Relaxed crystal structures

Lu8Y7AlO16(O2)8 (Cm), relaxed in r2SCAN:
{"group": "Cm", "cell": {"a": 12.319, "b": 14.815, "c": 8.312, "beta": 129.25}, "sites": [["Lu", "2a", 0, 0, 0], ["Lu", "2a", 0.4924, 0, 0.9873], ["Lu", "4b", 0.0005, 0.2514, 0.0014], ["Lu", "4b", 0.2468, 0.1253, 0.5004], ["Lu", "4b", 0.2471, 0.3767, 0.502], ["Y", "2a", 0.032, 0, 0.6111], ["Y", "4b", 0.0365, 0.2521, 0.6154], ["Y", "4b", 0.2802, 0.3761, 0.1004], ["Y", "4b", 0.2914, 0.1216, 0.1259], ["Al", "2a", 0.5046, 0, 0.6083], ["O", "2a", 0.0879, 0, 0.3897], ["O", "2a", 0.1606, 0, 0.9552], ["O", "2a", 0.3623, 0, 0.6518], ["O", "2a", 0.4502, 0, 0.2247], ["O", "2a", 0.584, 0, 0.4412], ["O", "2a", 0.6369, 0, 0.8972], ["O", "2a", 0.8693, 0, 0.6612], ["O", "2a", 0.9363, 0, 0.2101], ["O", "4b", 0.0944, 0.2518, 0.3948], ["O", "4b", 0.1193, 0.3814, 0.1602], ["O", "4b", 0.1256, 0.1256, 0.1682], ["O", "4b", 0.1613, 0.2486, 0.9593], ["O", "4b", 0.1918, 0.1252, 0.717], ["O", "4b", 0.2076, 0.3662, 0.7345], ["O", "4b", 0.3433, 0.1241, 0.8977], ["O", "4b", 0.3594, 0.3709, 0.9081], ["O", "4b", 0.3693, 0.2485, 0.6577], ["O", "4b", 0.4086, 0.374, 0.4502], ["O", "4b", 0.424, 0.1096, 0.4784], ["O", "4b", 0.4415, 0.247, 0.2229]]}

TlLu7Y8O16(O2)8 (Cm), relaxed in r2SCAN:
{"group": "Cm", "cell": {"a": 12.233, "b": 14.578, "c": 8.67, "beta": 128.72}, "sites": [["Tl", "2a", 0, 0, 0], ["Lu", "2a", 0.498, 0, 0.9973], ["Lu", "4b", 0.2472, 0.3752, 0.4963], ["Lu", "4b", 0.2488, 0.1257, 0.4986], ["Lu", "4b", 0.4982, 0.2497, 0.9985], ["Y", "2a", 0.45, 0, 0.359], ["Y", "2a", 0.9496, 0, 0.3599], ["Y", "4b", 0.1993, 0.3748, 0.8591], ["Y", "4b", 0.2009, 0.1252, 0.8587], ["Y", "4b", 0.4508, 0.2501, 0.3597], ["O", "2a", 0.042, 0, 0.7666], ["O", "2a", 0.1253, 0, 0.3309], ["O", "2a", 0.3298, 0, 0.0306], ["O", "2a", 0.3991, 0, 0.5834], ["O", "2a", 0.5431, 0, 0.7713], ["O", "2a", 0.6214, 0, 0.3228], ["O", "2a", 0.8242, 0, 0.0333], ["O", "2a", 0.8985, 0, 0.5804], ["O", "4b", 0.0436, 0.2497, 0.7722], ["O", "4b", 0.0801, 0.3751, 0.5313], ["O", "4b", 0.0807, 0.1251, 0.5315], ["O", "4b", 0.1224, 0.25, 0.3242], ["O", "4b", 0.1492, 0.3747, 0.0841], ["O", "4b", 0.1532, 0.1282, 0.085], ["O", "4b", 0.2933, 0.3745, 0.2719], ["O", "4b", 0.2949, 0.1259, 0.2738], ["O", "4b", 0.3305, 0.25, 0.0314], ["O", "4b", 0.3703, 0.3729, 0.8206], ["O", "4b", 0.3728, 0.1251, 0.824], ["O", "4b", 0.3999, 0.2504, 0.5837]]}

PrLu8Y7O16(O2)8 (Cm), relaxed in r2SCAN:
{"group": "Cm", "cell": {"a": 12.256, "b": 14.687, "c": 8.639, "beta": 128.77}, "sites": [["Pr", "2a", 0, 0, 0], ["Lu", "2a", 0.0475, 0, 0.6287], ["Lu", "2a", 0.5478, 0, 0.6324], ["Lu", "4b", 0.0484, 0.2503, 0.6331], ["Lu", "4b", 0.2969, 0.374, 0.1338], ["Lu", "4b", 0.2998, 0.1258, 0.1338], ["Y", "2a", 0.5008, 0, 0.9957], ["Y", "4b", 0.0019, 0.2515, 0.9966], ["Y", "4b", 0.2509, 0.3746, 0.4949], ["Y", "4b", 0.2536, 0.1262, 0.4994], ["O", "2a", 0.0945, 0, 0.4031], ["O", "2a", 0.1769, 0, 0.9594], ["O", "2a", 0.3803, 0, 0.6666], ["O", "2a", 0.4502, 0, 0.2208], ["O", "2a", 0.5952, 0, 0.4081], ["O", "2a", 0.6737, 0, 0.9601], ["O", "2a", 0.878, 0, 0.6568], ["O", "2a", 0.9442, 0, 0.2295], ["O", "4b", 0.0949, 0.2504, 0.4086], ["O", "4b", 0.1301, 0.3757, 0.1666], ["O", "4b", 0.1363, 0.1308, 0.1734], ["O", "4b", 0.1727, 0.2502, 0.9595], ["O", "4b", 0.1993, 0.1252, 0.7195], ["O", "4b", 0.1993, 0.3745, 0.7192], ["O", "4b", 0.3419, 0.3689, 0.9088], ["O", "4b", 0.3446, 0.1247, 0.9061], ["O", "4b", 0.3811, 0.2502, 0.6675], ["O", "4b", 0.4232, 0.3733, 0.4607], ["O", "4b", 0.4245, 0.1246, 0.4617], ["O", "4b", 0.4504, 0.25, 0.2208]]}

Lu8Y7GaO16(O2)8 (Cm), relaxed in r2SCAN:
{"group": "Cm", "cell": {"a": 12.267, "b": 14.623, "c": 8.466, "beta": 129.01}, "sites": [["Lu", "2a", 0, 0, 0], ["Lu", "2a", 0.4947, 0, 0.9912], ["Lu", "4b", 0.0011, 0.251, 0.0018], ["Lu", "4b", 0.2491, 0.1242, 0.503], ["Lu", "4b", 0.2491, 0.3761, 0.5021], ["Y", "2a", 0.0402, 0, 0.6254], ["Y", "4b", 0.0437, 0.2524, 0.6292], ["Y", "4b", 0.2888, 0.3755, 0.1176], ["Y", "4b", 0.2968, 0.1221, 0.1366], ["Ga", "2a", 0.5254, 0, 0.6231], ["O", "2a", 0.0917, 0, 0.4018], ["O", "2a", 0.1648, 0, 0.962], ["O", "2a", 0.3642, 0, 0.665], ["O", "2a", 0.4541, 0, 0.2267], ["O", "2a", 0.5895, 0, 0.4339], ["O", "2a", 0.6467, 0, 0.9167], ["O", "2a", 0.874, 0, 0.6683], ["O", "2a", 0.944, 0, 0.2159], ["O", "4b", 0.0975, 0.2512, 0.407], ["O", "4b", 0.1234, 0.3797, 0.1672], ["O", "4b", 0.1281, 0.1256, 0.1749], ["O", "4b", 0.1657, 0.2486, 0.9642], ["O", "4b", 0.198, 0.1258, 0.7226], ["O", "4b", 0.2072, 0.3715, 0.7303], ["O", "4b", 0.3457, 0.125, 0.9084], ["O", "4b", 0.3558, 0.3724, 0.9121], ["O", "4b", 0.3737, 0.2486, 0.6666], ["O", "4b", 0.4132, 0.3738, 0.457], ["O", "4b", 0.4264, 0.1112, 0.4809], ["O", "4b", 0.4483, 0.2479, 0.2258]]}

LaLu8Y7O16(O2)8 (Cm), relaxed in r2SCAN:
{"group": "Cm", "cell": {"a": 12.271, "b": 14.711, "c": 8.638, "beta": 128.83}, "sites": [["La", "2a", 0, 0, 0], ["Lu", "2a", 0.0473, 0, 0.6253], ["Lu", "2a", 0.5479, 0, 0.6297], ["Lu", "4b", 0.0486, 0.2504, 0.6304], ["Lu", "4b", 0.2967, 0.3736, 0.1314], ["Lu", "4b", 0.3002, 0.1258, 0.131], ["Y", "2a", 0.5009, 0, 0.9931], ["Y", "4b", 0.0023, 0.2518, 0.9943], ["Y", "4b", 0.2514, 0.3746, 0.4926], ["Y", "4b", 0.2542, 0.1264, 0.4975], ["O", "2a", 0.094, 0, 0.3981], ["O", "2a", 0.1772, 0, 0.9568], ["O", "2a", 0.3802, 0, 0.6634], ["O", "2a", 0.4504, 0, 0.2183], ["O", "2a", 0.5956, 0, 0.4059], ["O", "2a", 0.6739, 0, 0.9576], ["O", "2a", 0.8782, 0, 0.6528], ["O", "2a", 0.9425, 0, 0.2296], ["O", "4b", 0.0953, 0.2506, 0.4062], ["O", "4b", 0.1301, 0.3759, 0.164], ["O", "4b", 0.1374, 0.1316, 0.1714], ["O", "4b", 0.1727, 0.2502, 0.9569], ["O", "4b", 0.1992, 0.1251, 0.7166], ["O", "4b", 0.1997, 0.3745, 0.7169], ["O", "4b", 0.3417, 0.3671, 0.907], ["O", "4b", 0.3447, 0.1246, 0.903], ["O", "4b", 0.3813, 0.2501, 0.665], ["O", "4b", 0.4234, 0.3728, 0.4585], ["O", "4b", 0.425, 0.1245, 0.4595], ["O", "4b", 0.4507, 0.2499, 0.2184]]}

Lu7Y8ScO16(O2)8 (Cm), relaxed in r2SCAN:
{"group": "Cm", "cell": {"a": 12.173, "b": 14.553, "c": 8.604, "beta": 128.66}, "sites": [["Lu", "2a", 0, 0, 0], ["Lu", "4b", 0.001, 0.251, 0.0012], ["Lu", "4b", 0.25, 0.3751, 0.4994], ["Lu", "4b", 0.2522, 0.1239, 0.5029], ["Y", "2a", 0.4537, 0, 0.3616], ["Y", "2a", 0.9535, 0, 0.364], ["Y", "4b", 0.203, 0.3756, 0.8654], ["Y", "4b", 0.2051, 0.1244, 0.8652], ["Y", "4b", 0.4541, 0.25, 0.3648], ["Sc", "2a", 0.4985, 0, 0.0025], ["O", "2a", 0.0469, 0, 0.7751], ["O", "2a", 0.1254, 0, 0.3275], ["O", "2a", 0.3362, 0, 0.0347], ["O", "2a", 0.4038, 0, 0.5882], ["O", "2a", 0.5444, 0, 0.7827], ["O", "2a", 0.6223, 0, 0.3188], ["O", "2a", 0.8336, 0, 0.0356], ["O", "2a", 0.9017, 0, 0.5876], ["O", "4b", 0.0475, 0.2499, 0.7756], ["O", "4b", 0.0833, 0.3759, 0.5356], ["O", "4b", 0.0843, 0.1251, 0.5366], ["O", "4b", 0.1258, 0.2497, 0.3282], ["O", "4b", 0.1501, 0.3778, 0.0882], ["O", "4b", 0.1521, 0.1251, 0.0875], ["O", "4b", 0.2963, 0.3753, 0.2738], ["O", "4b", 0.2972, 0.1247, 0.2751], ["O", "4b", 0.3332, 0.2498, 0.0352], ["O", "4b", 0.375, 0.3746, 0.8273], ["O", "4b", 0.3791, 0.1207, 0.8326], ["O", "4b", 0.4019, 0.2496, 0.5889]]}

Lu7Y8InO16(O2)8 (Cm), relaxed in r2SCAN:
{"group": "Cm", "cell": {"a": 12.209, "b": 14.556, "c": 8.635, "beta": 128.72}, "sites": [["Lu", "2a", 0, 0, 0], ["Lu", "4b", 0.0005, 0.2506, 0.001], ["Lu", "4b", 0.2501, 0.3749, 0.4997], ["Lu", "4b", 0.251, 0.1242, 0.5014], ["Y", "2a", 0.4523, 0, 0.3613], ["Y", "2a", 0.9529, 0, 0.3629], ["Y", "4b", 0.2032, 0.1247, 0.8637], ["Y", "4b", 0.2032, 0.3751, 0.8633], ["Y", "4b", 0.4535, 0.2498, 0.3636], ["In", "2a", 0.5011, 0, 0.0017], ["O", "2a", 0.0458, 0, 0.7744], ["O", "2a", 0.1245, 0, 0.3266], ["O", "2a", 0.331, 0, 0.0352], ["O", "2a", 0.4025, 0, 0.5859], ["O", "2a", 0.5441, 0, 0.7782], ["O", "2a", 0.6243, 0, 0.3245], ["O", "2a", 0.8329, 0, 0.0344], ["O", "2a", 0.9012, 0, 0.5866], ["O", "4b", 0.0465, 0.2501, 0.7752], ["O", "4b", 0.0834, 0.1251, 0.5355], ["O", "4b", 0.0831, 0.3757, 0.5349], ["O", "4b", 0.125, 0.2499, 0.3273], ["O", "4b", 0.1516, 0.1253, 0.0872], ["O", "4b", 0.1522, 0.3758, 0.0874], ["O", "4b", 0.2962, 0.1252, 0.275], ["O", "4b", 0.2966, 0.3748, 0.2749], ["O", "4b", 0.3329, 0.2498, 0.0344], ["O", "4b", 0.3749, 0.3746, 0.8268], ["O", "4b", 0.3764, 0.123, 0.8288], ["O", "4b", 0.4018, 0.2496, 0.5876]]}
